Relaxed structures from a DFT study of an ordered alloy with C on 1 of 8 Si sites in Si (Fd-3m); neutral Si7C cell of symmetry P-43m, in tension along [111]

They can include metastable forms, forms that only their symmetry keeps from distorting, and reference structures, such as a clean host or a free molecule. Many lattices were held, and may come from another functional.

The crystal with its guest (Si7C), relaxed in r2SCAN with its tensile strain held at 1% and its other strains free:
{"group": "R3m", "cell": {"a": 7.299, "c": 9.043}, "sites": [["C", "3a", 0, 0, 0.9996], ["Si", "3a", 0, 0, 0.2242], ["Si", "9b", 0.0005, 0.5002, 0.0007], ["Si", "9b", 0.1831, 0.3662, 0.5914]]}

The crystal with its guest (Si7C), relaxed in r2SCAN with its tensile strain held at 2.5% and its other strains free:
{"group": "R3m", "cell": {"a": 7.282, "c": 9.177}, "sites": [["C", "3a", 0, 0, 0.9991], ["Si", "3a", 0, 0, 0.2232], ["Si", "9b", 0.0012, 0.5006, 0.0016], ["Si", "9b", 0.1828, 0.3655, 0.591]]}

The crystal with its guest (Si7C), relaxed in r2SCAN with its tensile strain held at 5% and its other strains free:
{"group": "R3m", "cell": {"a": 7.258, "c": 9.401}, "sites": [["C", "3a", 0, 0, 0.9982], ["Si", "3a", 0, 0, 0.2221], ["Si", "9b", 0.0022, 0.5011, 0.0027], ["Si", "9b", 0.1824, 0.3647, 0.5905]]}

The crystal with its guest (Si7C), relaxed in r2SCAN with its tensile strain held at 7.5% and its other strains free:
{"group": "R3m", "cell": {"a": 7.236, "c": 9.625}, "sites": [["C", "3a", 0, 0, 0.9966], ["Si", "3a", 0, 0, 0.2217], ["Si", "9b", 0.0029, 0.5015, 0.0037], ["Si", "9b", 0.1821, 0.3642, 0.5902]]}

The crystal with its guest (Si7C), relaxed in r2SCAN with its tensile strain held at 10% and its other strains free:
{"group": "R3m", "cell": {"a": 7.219, "c": 9.849}, "sites": [["C", "3a", 0, 0, 0.9939], ["Si", "3a", 0, 0, 0.2221], ["Si", "9b", 0.0039, 0.5019, 0.0046], ["Si", "9b", 0.182, 0.3639, 0.5901]]}

The crystal with its guest (Si7C), relaxed in r2SCAN with its tensile strain held at 15% and its other strains free:
{"group": "R3m", "cell": {"a": 7.207, "c": 10.296}, "sites": [["C", "3a", 0, 0, 0.9698], ["Si", "3a", 0, 0, 0.2478], ["Si", "9b", 0.1673, 0.3346, 0.3411], ["Si", "9b", 0.183, 0.3659, 0.5864]]}

The crystal with its guest (Si7C), relaxed in r2SCAN with its tensile strain held at 13.75% and its other strains free:
{"group": "R3m", "cell": {"a": 7.201, "c": 10.185}, "sites": [["C", "3a", 0, 0, 0.979], ["Si", "3a", 0, 0, 0.2369], ["Si", "9b", 0.0012, 0.5006, 0.0068], ["Si", "9b", 0.1825, 0.365, 0.5879]]}

The crystal with its guest (Si7C), relaxed in r2SCAN with its tensile strain held at 13.13% and its other strains free:
{"group": "R3m", "cell": {"a": 7.201, "c": 10.129}, "sites": [["C", "3a", 0, 0, 0.9823], ["Si", "3a", 0, 0, 0.2331], ["Si", "9b", 0.0021, 0.5011, 0.0064], ["Si", "9b", 0.1824, 0.3649, 0.5884]]}

The crystal with its guest (Si7C), relaxed in r2SCAN with its tensile strain held at 12.5% and its other strains free:
{"group": "R3m", "cell": {"a": 7.203, "c": 10.073}, "sites": [["C", "3a", 0, 0, 0.9853], ["Si", "3a", 0, 0, 0.2303], ["Si", "9b", 0.0025, 0.5013, 0.006], ["Si", "9b", 0.1823, 0.3646, 0.5888]]}

The crystal with its guest (Si7C), relaxed in r2SCAN with its tensile strain held at 11.82% and its other strains free:
{"group": "R3m", "cell": {"a": 7.207, "c": 10.012}, "sites": [["C", "3a", 0, 0, 0.988], ["Si", "3a", 0, 0, 0.2279], ["Si", "9b", 0.0029, 0.5014, 0.0056], ["Si", "9b", 0.1822, 0.3645, 0.5891]]}

The crystal with its guest (Si7C), relaxed in PBEsol with its tensile strain held at 1% and its other strains free:
{"group": "R3m", "cell": {"a": 7.286, "c": 9.03}, "sites": [["C", "3a", 0, 0, 0.9997], ["Si", "3a", 0, 0, 0.2229], ["Si", "9b", 0.0006, 0.5003, 0.0008], ["Si", "9b", 0.1839, 0.3677, 0.5917]]}

The crystal with its guest (Si7C), relaxed in PBEsol with its tensile strain held at 2.5% and its other strains free:
{"group": "R3m", "cell": {"a": 7.266, "c": 9.164}, "sites": [["C", "3a", 0, 0, 0.9992], ["Si", "3a", 0, 0, 0.2213], ["Si", "9b", 0.0016, 0.5008, 0.0019], ["Si", "9b", 0.1835, 0.367, 0.5913]]}

The crystal with its guest (Si7C), relaxed in PBEsol with its tensile strain held at 5% and its other strains free:
{"group": "R3m", "cell": {"a": 7.234, "c": 9.388}, "sites": [["C", "3a", 0, 0, 0.9982], ["Si", "3a", 0, 0, 0.2191], ["Si", "9b", 0.0031, 0.5016, 0.0035], ["Si", "9b", 0.1829, 0.3659, 0.5908]]}

The crystal with its guest (Si7C), relaxed in PBEsol with its tensile strain held at 7.5% and its other strains free:
{"group": "R3m", "cell": {"a": 7.202, "c": 9.611}, "sites": [["C", "3a", 0, 0, 0.9968], ["Si", "3a", 0, 0, 0.2174], ["Si", "9b", 0.0046, 0.5023, 0.0048], ["Si", "9b", 0.1826, 0.3651, 0.5905]]}

The crystal with its guest (Si7C), relaxed in PBEsol with its tensile strain held at 10% and its other strains free:
{"group": "R3m", "cell": {"a": 7.169, "c": 9.835}, "sites": [["C", "3a", 0, 0, 0.9948], ["Si", "3a", 0, 0, 0.2158], ["Si", "9b", 0.0062, 0.5031, 0.0061], ["Si", "9b", 0.1823, 0.3646, 0.5904]]}

The crystal with its guest (Si7C), relaxed in PBEsol with its tensile strain held at 12.5% and its other strains free:
{"group": "R3m", "cell": {"a": 7.131, "c": 10.058}, "sites": [["C", "3a", 0, 0, 0.9912], ["Si", "3a", 0, 0, 0.2147], ["Si", "9b", 0.0081, 0.5041, 0.0076], ["Si", "9b", 0.1821, 0.3641, 0.5904]]}

The crystal with its guest (Si7C), relaxed in PBEsol with its tensile strain held at 15% and its other strains free:
{"group": "R3m", "cell": {"a": 7.077, "c": 10.282}, "sites": [["C", "3a", 0, 0, 0.9835], ["Si", "3a", 0, 0, 0.2152], ["Si", "9b", 0.0106, 0.5053, 0.0103], ["Si", "9b", 0.1818, 0.3637, 0.5901]]}

The crystal with its guest (Si7C), relaxed in PBEsol with its tensile strain held at 17.5% and its other strains free:
{"group": "R3m", "cell": {"a": 6.985, "c": 10.505}, "sites": [["C", "3a", 0, 0, 0.9662], ["Si", "3a", 0, 0, 0.217], ["Si", "9b", 0.0153, 0.5076, 0.0166], ["Si", "9b", 0.1808, 0.3615, 0.589]]}

The crystal with its guest (Si7C), relaxed in PBEsol with its tensile strain held at 16.25% and its other strains free:
{"group": "R3m", "cell": {"a": 7.034, "c": 10.394}, "sites": [["C", "3a", 0, 0, 0.9757], ["Si", "3a", 0, 0, 0.2162], ["Si", "9b", 0.0123, 0.5062, 0.0132], ["Si", "9b", 0.1815, 0.363, 0.5895]]}

The crystal with its guest (Si7C), relaxed in PBEsol with its tensile strain held at 15.62% and its other strains free:
{"group": "R3m", "cell": {"a": 7.057, "c": 10.337}, "sites": [["C", "3a", 0, 0, 0.98], ["Si", "3a", 0, 0, 0.2158], ["Si", "9b", 0.0113, 0.5056, 0.0116], ["Si", "9b", 0.1817, 0.3634, 0.5898]]}

The crystal with its guest (Si7C), relaxed in PBEsol with its tensile strain held at 13.78% and its other strains free:
{"group": "R3m", "cell": {"a": 7.109, "c": 10.173}, "sites": [["C", "3a", 0, 0, 0.9869], ["Si", "3a", 0, 0, 0.2165], ["Si", "9b", 0.0086, 0.5043, 0.0089], ["Si", "9b", 0.182, 0.364, 0.59]]}

The crystal with its guest (Si7C), relaxed in RPBE with its tensile strain held at 1% and its other strains free:
{"group": "R3m", "cell": {"a": 7.373, "c": 9.134}, "sites": [["C", "3a", 0, 0, 0.9997], ["Si", "3a", 0, 0, 0.2243], ["Si", "9b", 0.0004, 0.5002, 0.0007], ["Si", "9b", 0.1832, 0.3663, 0.5914]]}

The crystal with its guest (Si7C), relaxed in RPBE with its tensile strain held at 2.5% and its other strains free:
{"group": "R3m", "cell": {"a": 7.357, "c": 9.27}, "sites": [["C", "3a", 0, 0, 0.9993], ["Si", "3a", 0, 0, 0.2232], ["Si", "9b", 0.0011, 0.5005, 0.0016], ["Si", "9b", 0.1829, 0.3658, 0.5909]]}

The crystal with its guest (Si7C), relaxed in RPBE with its tensile strain held at 5% and its other strains free:
{"group": "R3m", "cell": {"a": 7.332, "c": 9.496}, "sites": [["C", "3a", 0, 0, 0.9984], ["Si", "3a", 0, 0, 0.222], ["Si", "9b", 0.0021, 0.501, 0.0027], ["Si", "9b", 0.1825, 0.365, 0.5905]]}

The crystal with its guest (Si7C), relaxed in RPBE with its tensile strain held at 7.5% and its other strains free:
{"group": "R3m", "cell": {"a": 7.309, "c": 9.722}, "sites": [["C", "3a", 0, 0, 0.9968], ["Si", "3a", 0, 0, 0.2217], ["Si", "9b", 0.0029, 0.5014, 0.0037], ["Si", "9b", 0.1823, 0.3646, 0.5901]]}

The crystal with its guest (Si7C), relaxed in RPBE with its tensile strain held at 10% and its other strains free:
{"group": "R3m", "cell": {"a": 7.29, "c": 9.948}, "sites": [["C", "3a", 0, 0, 0.993], ["Si", "3a", 0, 0, 0.2237], ["Si", "9b", 0.0032, 0.5016, 0.0048], ["Si", "9b", 0.1823, 0.3646, 0.5896]]}

The crystal with its guest (Si7C), relaxed in RPBE with its tensile strain held at 12.5% and its other strains free:
{"group": "R3m", "cell": {"a": 7.277, "c": 10.174}, "sites": [["C", "3a", 0, 0, 0.9847], ["Si", "3a", 0, 0, 0.2313], ["Si", "9b", 0.0022, 0.5011, 0.0061], ["Si", "9b", 0.1826, 0.3652, 0.5886]]}

The crystal with its guest (Si7C), relaxed in RPBE with its tensile strain held at 11.25% and its other strains free:
{"group": "R3m", "cell": {"a": 7.284, "c": 10.061}, "sites": [["C", "3a", 0, 0, 0.9892], ["Si", "3a", 0, 0, 0.2271], ["Si", "9b", 0.0027, 0.5013, 0.0054], ["Si", "9b", 0.1824, 0.3648, 0.5892]]}

The crystal with its guest (Si7C), relaxed in RPBE with its tensile strain held at 15% and its other strains free:
{"group": "R3m", "cell": {"a": 7.301, "c": 10.401}, "sites": [["C", "3a", 0, 0, 0.9654], ["Si", "3a", 0, 0, 0.2561], ["Si", "9b", 0.1683, 0.3366, 0.3406], ["Si", "9b", 0.1837, 0.3674, 0.5856]]}

The crystal with its guest (Si7C), relaxed in RPBE with its tensile strain held at 13.75% and its other strains free:
{"group": "R3m", "cell": {"a": 7.278, "c": 10.287}, "sites": [["C", "3a", 0, 0, 0.9766], ["Si", "3a", 0, 0, 0.2403], ["Si", "9b", 0.0002, 0.5001, 0.007], ["Si", "9b", 0.183, 0.3659, 0.5874]]}

The crystal with its guest (Si7C), relaxed in RPBE with its tensile strain held at 13.13% and its other strains free:
{"group": "R3m", "cell": {"a": 7.277, "c": 10.231}, "sites": [["C", "3a", 0, 0, 0.9804], ["Si", "3a", 0, 0, 0.2361], ["Si", "9b", 0.0012, 0.5006, 0.0066], ["Si", "9b", 0.1828, 0.3656, 0.5879]]}

The crystal with its guest (Si7C), relaxed in RPBE with its tensile strain held at 11.91% and its other strains free:
{"group": "R3m", "cell": {"a": 7.279, "c": 10.121}, "sites": [["C", "3a", 0, 0, 0.9872], ["Si", "3a", 0, 0, 0.2288], ["Si", "9b", 0.0025, 0.5013, 0.0058], ["Si", "9b", 0.1825, 0.365, 0.5889]]}
